Relaxed structures: monolayer Sb2Te3 on Ir(111)

The learned potential PET-MAD placed the sheet on the contact. DFT then relaxed the sheet and the contact's outer planes.

The sheet on a slab of the contact (Ir28Sb6Te9), relaxed in r2SCAN+rVV10:
43
Lattice="0 7.3843 0 -6.395 -3.6921 0 0 0 30.3501" pbc="T T F"
Ir -4.568 -1.582 7.02
Ir 0 0 7.02
Ir -2.741 0.527 7.02
Ir -5.481 1.055 7.02
Ir -0.914 2.637 7.02
Ir -3.654 3.165 7.02
Ir -1.827 5.275 7.02
Ir -3.045 -1.055 9.154
Ir -5.786 -0.527 9.154
Ir -1.218 1.055 9.154
Ir -3.959 1.582 9.154
Ir -2.132 3.692 9.154
Ir -4.872 4.22 9.154
Ir -0.304 5.802 9.154
Ir -6.09 -2.11 11.302
Ir -1.523 -0.527 11.302
Ir -4.263 0 11.302
Ir -2.436 2.11 11.302
Ir -5.177 2.637 11.302
Ir -0.609 4.22 11.302
Ir -3.35 4.747 11.302
Ir -4.552 -1.594 13.465
Ir -0.018 -0.008 13.465
Ir -2.742 0.512 13.461
Ir -5.494 1.064 13.46
Ir -0.912 2.657 13.465
Ir -3.64 3.171 13.461
Ir -1.827 5.275 13.492
Te -6.091 -2.107 15.613
Te -3.959 1.584 15.621
Te -1.829 5.28 16.063
Sb -4.005 -0.845 17.603
Sb -6.042 2.837 17.601
Sb -1.831 2.765 17.597
Te -1.865 0.335 19.605
Te -6.1 0.405 19.601
Te -3.923 4.037 19.605
Sb -3.96 1.591 21.527
Sb -6.094 -2.103 21.629
Sb -1.832 5.284 21.65
Te -3.969 -0.886 23.315
Te -6.108 2.838 23.315
Te -1.814 2.829 23.315

The sheet on a slab of the contact (Ir35Sb6Te9), relaxed in r2SCAN+rVV10:
50
Lattice="0 7.3843 0 -6.395 -3.6921 0 0 0 32.5517" pbc="T T F"
Ir -6.09 -2.11 7.025
Ir -1.523 -0.527 7.025
Ir -4.263 0 7.025
Ir -2.436 2.11 7.025
Ir -5.177 2.637 7.025
Ir -0.609 4.22 7.025
Ir -3.35 4.747 7.025
Ir -4.568 -1.582 9.15
Ir 0 0 9.15
Ir -2.741 0.527 9.15
Ir -5.481 1.055 9.15
Ir -0.914 2.637 9.15
Ir -3.654 3.165 9.15
Ir -1.827 5.275 9.15
Ir -3.045 -1.055 11.325
Ir -5.786 -0.527 11.325
Ir -1.218 1.055 11.325
Ir -3.959 1.582 11.325
Ir -2.132 3.692 11.325
Ir -4.872 4.22 11.325
Ir -0.304 5.802 11.325
Ir -6.09 -2.11 13.507
Ir -1.523 -0.527 13.507
Ir -4.263 0 13.507
Ir -2.436 2.11 13.507
Ir -5.177 2.637 13.507
Ir -0.609 4.22 13.507
Ir -3.35 4.747 13.507
Ir -4.571 -1.597 15.646
Ir -5.467 1.059 15.646
Ir -0.924 2.647 15.646
Ir -2.739 0.549 15.652
Ir -3.654 3.165 15.682
Ir -6.377 3.68 15.652
Ir -1.847 5.265 15.652
Te -5.786 -0.527 17.801
Te -1.523 -0.527 17.783
Te -3.654 3.165 18.251
Sb -5.836 -2.978 19.8
Sb -3.637 0.656 19.8
Sb -1.488 4.435 19.801
Te -3.763 -1.78 21.773
Te -5.713 1.852 21.773
Te -1.489 2.039 21.772
Sb -5.786 -0.527 23.631
Sb -1.523 -0.527 23.917
Sb -3.655 3.166 23.906
Te -5.801 -3.102 25.548
Te -3.549 0.748 25.547
Te -1.615 4.468 25.548
